Relaxed structures: P63/mmc ScAl3C3(10-14) on P63mc GaN(10-10)

1 cell of ScAl3C3(10-14) on 4 of GaN(10-10), with [1-210] along [1-210]; the film is strained by +2.1% and −4.8% in the plane and +1.0% along its normal. The learned potential PET-MAD placed the film on the substrate, for up to three pairs of terminations. DFT then relaxed up to 6 Å on each side of the interface, with the rest of the substrate held and the rest of the film rigid, and the same atoms of each slab alone.

The interface (60 Al, 60 C, 56 Ga, 56 N and 20 Sc atoms), relaxed in r2SCAN+rVV10:
252
Lattice="3.1824 0 0 0 20.731 0 0 0 57.6" pbc="T T F"
N 0.001 3.224 7.043
N 0.001 8.407 7.043
N 0.001 13.59 7.043
N 0.001 18.773 7.043
Ga 3.181 5.015 7.307
Ga 3.181 10.198 7.307
Ga 3.181 15.38 7.307
Ga 3.181 20.563 7.307
Ga 1.593 2.605 7.848
Ga 1.593 7.788 7.848
Ga 1.593 12.971 7.848
Ga 1.593 18.153 7.848
N 1.591 0.658 7.922
N 1.591 5.841 7.922
N 1.591 11.024 7.922
N 1.591 16.206 7.922
N 1.592 3.223 9.768
Ga 1.59 5.163 9.822
N 1.592 8.406 9.768
Ga 1.59 10.346 9.822
N 1.592 13.588 9.768
Ga 1.59 15.528 9.822
N 1.592 18.771 9.768
Ga 1.59 20.711 9.822
N 3.181 0.646 10.686
Ga 0.001 2.606 10.676
N 3.181 5.829 10.686
Ga 0.001 7.788 10.676
N 3.181 11.012 10.686
Ga 0.001 12.971 10.676
N 3.181 16.194 10.686
Ga 0.001 18.154 10.676
Ga 0 0 12.525
N 0 3.23 12.525
Ga 0 5.183 12.525
N 0 8.413 12.525
Ga 0 10.365 12.525
N 0 13.596 12.525
Ga 0 15.548 12.525
N 0 18.778 12.525
N 1.591 0.639 13.443
Ga 1.591 2.591 13.443
N 1.591 5.822 13.443
Ga 1.591 7.774 13.443
N 1.591 11.004 13.443
Ga 1.591 12.957 13.443
N 1.591 16.187 13.443
Ga 1.591 18.139 13.443
Ga 1.591 0 15.281
N 1.591 3.23 15.281
Ga 1.591 5.183 15.281
N 1.591 8.413 15.281
Ga 1.591 10.365 15.281
N 1.591 13.596 15.281
Ga 1.591 15.548 15.281
N 1.591 18.778 15.281
N 0 0.639 16.199
Ga 0 2.591 16.199
N 0 5.822 16.199
Ga 0 7.774 16.199
N 0 11.004 16.199
Ga 0 12.957 16.199
N 0 16.187 16.199
Ga 0 18.139 16.199
Ga 0 0 18.037
N 0 3.23 18.037
Ga 0 5.183 18.037
N 0 8.413 18.037
Ga 0 10.365 18.037
N 0 13.596 18.037
Ga 0 15.548 18.037
N 0 18.778 18.037
N 1.591 0.639 18.955
Ga 1.591 2.591 18.955
N 1.591 5.822 18.955
Ga 1.591 7.774 18.955
N 1.591 11.004 18.955
Ga 1.591 12.957 18.955
N 1.591 16.187 18.955
Ga 1.591 18.139 18.955
N 1.602 8.461 20.745
Ga 1.583 20.651 20.696
N 1.578 3.277 20.793
Ga 1.588 5.237 20.793
Ga 1.589 10.437 20.824
N 1.579 18.713 20.79
N 1.583 13.529 20.92
Ga 1.584 15.473 20.889
N 3.174 0.669 21.478
Ga 3.168 2.592 21.584
Ga 0.012 7.823 21.619
N 3.179 5.859 21.674
Ga 3.17 17.951 21.689
N 3.179 11.022 21.774
N 3.174 16.035 21.86
Ga 3.173 12.971 21.968
Ga 3.171 20.538 23.17
N 0.043 8.412 23.42
N 3.158 18.697 23.43
N 3.146 3.386 23.601
Ga 3.173 5.451 23.571
Ga 3.176 10.342 23.588
N 1.581 0.575 23.872
Ga 1.551 2.409 24.026
Ga 3.165 15.451 23.994
N 3.161 13.422 24.054
Ga 1.642 7.887 24.331
N 1.58 5.97 24.476
Ga 1.565 18.199 24.452
N 1.581 10.672 24.61
N 1.574 16.285 24.739
Ga 1.563 12.601 25.1
Al 1.571 0.277 25.658
Al 3.125 3.461 25.72
C 1.533 2.338 26.132
C 1.526 19.198 26.194
Al 1.51 9.779 26.374
C 3.086 8.416 26.658
Sc 1.516 6.62 26.759
C 3.115 4.915 27.044
Sc 1.521 16.784 26.984
Al 3.117 19.321 27.332
C 1.504 11.525 27.393
Al 1.525 3.926 27.562
C 1.505 14.893 27.841
Al 1.508 1.38 27.948
C 3.1 0.441 28.433
Al 3.095 11.053 28.432
C 3.103 17.706 28.532
Al 1.503 13.116 28.666
Al 3.091 8.042 28.786
C 1.51 3.128 29.303
C 1.504 6.84 29.335
Sc 3.099 15.375 29.342
Sc 3.107 5.184 29.406
Al 1.51 17.712 29.747
Al 3.1 2.061 29.782
C 3.095 9.704 29.933
C 3.095 12.98 29.987
Al 3.099 19.959 29.964
Al 1.504 9.053 30.831
C 1.508 19.456 30.869
C 1.508 16.059 30.951
Al 3.098 11.336 31.212
Al 1.509 6.305 31.393
C 3.099 1.602 31.632
Sc 1.508 3.35 31.693
Sc 1.508 13.716 31.69
C 3.099 5.092 31.759
Al 1.509 0.426 32.036
Al 3.099 16.088 32.137
C 1.509 7.969 32.492
C 1.508 11.369 32.485
Al 1.508 18.364 32.454
Al 3.1 7.38 33.336
C 3.099 14.375 33.302
C 3.099 17.772 33.296
Al 1.508 9.658 33.65
Al 3.099 4.587 33.756
C 1.508 20.649 34.034
Sc 3.099 1.666 34.095
Sc 3.099 12.032 34.092
C 1.508 3.408 34.161
Al 3.1 19.473 34.438
Al 1.508 14.404 34.539
C 3.1 6.285 34.894
C 3.099 9.685 34.887
Al 3.1 16.681 34.856
Al 1.509 5.696 35.738
C 1.507 12.691 35.704
C 1.508 16.089 35.698
Al 3.099 7.974 36.052
Al 1.508 2.903 36.158
C 3.099 18.965 36.436
Sc 1.508 10.348 36.495
Sc 1.508 20.713 36.497
C 3.099 1.725 36.563
Al 1.509 17.789 36.84
Al 3.099 12.72 36.941
C 1.509 4.601 37.296
C 1.508 8.001 37.289
Al 1.508 14.997 37.258
Al 3.1 4.012 38.141
C 3.099 11.008 38.106
C 3.099 14.405 38.1
Al 1.508 6.29 38.454
Al 3.099 1.219 38.56
C 1.508 17.282 38.838
Sc 3.099 8.665 38.897
Sc 3.099 19.029 38.899
C 1.508 0.041 38.965
Al 3.1 16.105 39.242
Al 1.508 11.037 39.343
C 3.1 2.918 39.698
C 3.099 6.317 39.691
Al 3.1 13.313 39.66
Al 1.509 2.329 40.543
C 1.507 9.324 40.508
C 1.508 12.721 40.502
Al 3.099 4.607 40.856
Al 1.508 20.266 40.962
C 3.099 15.598 41.24
Sc 1.508 6.981 41.299
Sc 1.508 17.346 41.301
C 3.099 19.088 41.367
Al 1.509 14.421 41.644
Al 3.099 9.353 41.745
C 1.509 1.234 42.1
C 1.508 4.633 42.093
Al 1.508 11.629 42.062
Al 3.1 0.645 42.945
C 3.099 7.64 42.91
C 3.099 11.037 42.904
Al 1.508 2.923 43.258
Al 3.099 18.583 43.364
C 1.508 13.914 43.642
Sc 3.099 5.297 43.701
Sc 3.099 15.662 43.703
C 1.508 17.404 43.77
Al 3.1 12.738 44.046
Al 1.508 7.669 44.147
Al 3.099 9.891 44.428
C 3.099 2.924 44.451
C 3.099 20.264 44.518
C 1.507 9.351 45.292
C 1.508 6.007 45.416
Al 1.508 19.607 45.353
Al 3.099 1.236 45.606
Al 1.505 16.901 45.773
Sc 1.508 13.985 46.002
C 3.098 15.676 46.028
Sc 1.508 3.656 46.067
C 3.099 12.271 46.066
Al 1.509 11.038 46.414
Al 1.507 8.045 46.77
C 1.509 1.246 46.894
Al 3.1 5.925 46.856
C 1.506 18.514 46.934
C 3.098 4.008 47.604
C 3.098 7.72 47.749
Al 3.099 15.247 47.944
Al 3.097 18.187 47.964
Al 1.509 20.287 48.061
Sc 3.1 1.972 48.285
C 1.509 10.707 48.444
Al 3.099 9.486 48.528
Sc 3.098 12.37 48.454
C 1.507 14.23 48.572
C 3.1 20.088 49.108
C 3.098 16.884 49.533
Al 1.506 15.868 49.788
Al 3.099 18.742 50.498

The strained slab of P63/mmc ScAl3C3(10-14) alone (60 Al, 60 C and 20 Sc atoms), relaxed in r2SCAN+rVV10:
140
Lattice="3.1824 0 0 0 20.731 0 0 0 40.32" pbc="T T F"
Al 1.481 0.164 7.349
Al 3.073 3.044 8.063
C 1.481 2.029 8.344
C 1.482 19.554 8.742
C 3.073 4.687 9.291
Al 1.482 9.437 9.295
Sc 1.482 6.538 9.409
C 3.073 8.216 9.397
Sc 1.482 16.945 9.567
Al 3.073 19.36 9.778
Al 1.482 0.689 9.886
Al 1.481 3.662 9.905
C 1.481 11.192 10.087
C 1.482 14.89 10.241
C 3.073 0.4 10.928
C 3.073 17.646 10.948
Al 1.482 12.972 11.009
Al 3.073 10.841 11.067
Al 3.073 7.881 11.43
C 1.482 3.246 11.829
C 1.482 6.665 11.804
Sc 3.073 15.261 11.789
Sc 3.073 4.949 11.869
Al 3.073 2.024 12.071
Al 1.482 17.689 12.232
C 3.073 12.919 12.438
Al 3.073 20.054 12.51
C 3.073 9.566 12.559
C 1.482 19.375 13.336
Al 1.482 9.014 13.418
C 1.482 15.99 13.392
Al 3.073 11.247 13.696
Al 1.482 6.189 13.832
C 3.073 1.501 14.092
Sc 1.482 3.249 14.153
C 3.073 4.991 14.219
Sc 1.482 13.615 14.15
Al 1.482 0.325 14.495
Al 3.073 15.987 14.596
C 1.482 11.268 14.944
Al 1.482 18.264 14.914
C 1.482 7.868 14.951
Al 3.074 7.279 15.796
C 3.072 14.274 15.761
C 3.073 17.672 15.755
Al 1.482 9.557 16.109
Al 3.072 4.486 16.216
C 1.482 20.548 16.494
Sc 3.073 1.565 16.555
C 1.482 3.308 16.621
Sc 3.073 11.931 16.552
Al 3.074 19.372 16.897
Al 1.481 14.303 16.998
C 3.073 9.584 17.346
Al 3.073 16.58 17.316
C 3.074 6.184 17.354
Al 1.482 5.595 18.198
C 1.481 12.591 18.163
C 1.482 15.988 18.158
Al 3.073 7.873 18.511
Al 1.481 2.802 18.618
C 3.073 18.864 18.896
C 3.073 1.624 19.023
Sc 1.482 10.248 18.954
Sc 1.482 20.612 18.957
Al 1.482 17.688 19.299
Al 3.073 12.62 19.401
C 1.482 7.9 19.748
Al 1.482 14.896 19.718
C 1.482 4.501 19.756
Al 3.074 3.911 20.6
C 3.072 10.907 20.565
C 3.073 14.304 20.56
Al 1.482 6.19 20.913
Al 3.072 1.118 21.02
C 1.482 17.181 21.298
Sc 3.073 8.564 21.356
Sc 3.073 18.928 21.359
C 1.482 20.671 21.425
Al 3.074 16.004 21.701
Al 1.481 10.936 21.803
Al 3.073 13.212 22.12
C 3.074 2.817 22.158
C 3.073 6.216 22.151
Al 1.482 2.228 23.002
C 1.481 9.223 22.967
C 1.482 12.62 22.962
Al 3.073 4.506 23.315
Al 1.481 20.166 23.422
C 3.073 15.497 23.7
Sc 1.482 6.88 23.758
Sc 1.482 17.245 23.761
C 3.073 18.987 23.827
Al 1.482 14.32 24.103
Al 3.073 9.252 24.205
Al 1.482 11.528 24.522
C 1.482 1.133 24.56
C 1.482 4.532 24.552
Al 3.074 0.544 25.404
C 3.072 7.539 25.369
C 3.073 10.936 25.364
Al 1.482 2.822 25.717
Al 3.072 18.482 25.824
C 1.482 13.813 26.102
Sc 3.073 5.196 26.16
Sc 3.073 15.561 26.163
C 1.482 17.303 26.229
Al 3.074 12.637 26.506
Al 1.481 7.568 26.607
C 3.073 2.823 26.91
Al 3.072 9.79 26.888
C 3.072 20.163 26.978
C 1.48 9.251 27.751
Al 1.481 19.506 27.812
C 1.481 5.906 27.875
Al 3.073 1.135 28.066
Al 1.479 16.8 28.233
Sc 1.482 3.556 28.527
C 3.073 12.17 28.526
Sc 1.482 13.884 28.462
C 3.071 15.575 28.488
Al 1.483 10.937 28.873
Al 1.481 7.944 29.23
Al 3.073 5.824 29.316
C 1.482 1.145 29.353
C 1.48 18.413 29.393
C 3.072 3.908 30.063
C 3.071 7.619 30.209
Al 3.073 15.146 30.403
Al 3.071 18.086 30.424
Al 1.483 20.186 30.52
Sc 3.074 1.871 30.744
C 1.483 10.606 30.903
Sc 3.072 12.269 30.913
Al 3.073 9.385 30.988
C 1.481 14.129 31.032
C 3.073 19.987 31.567
C 3.071 16.783 31.993
Al 1.48 15.767 32.247
Al 3.072 18.641 32.958
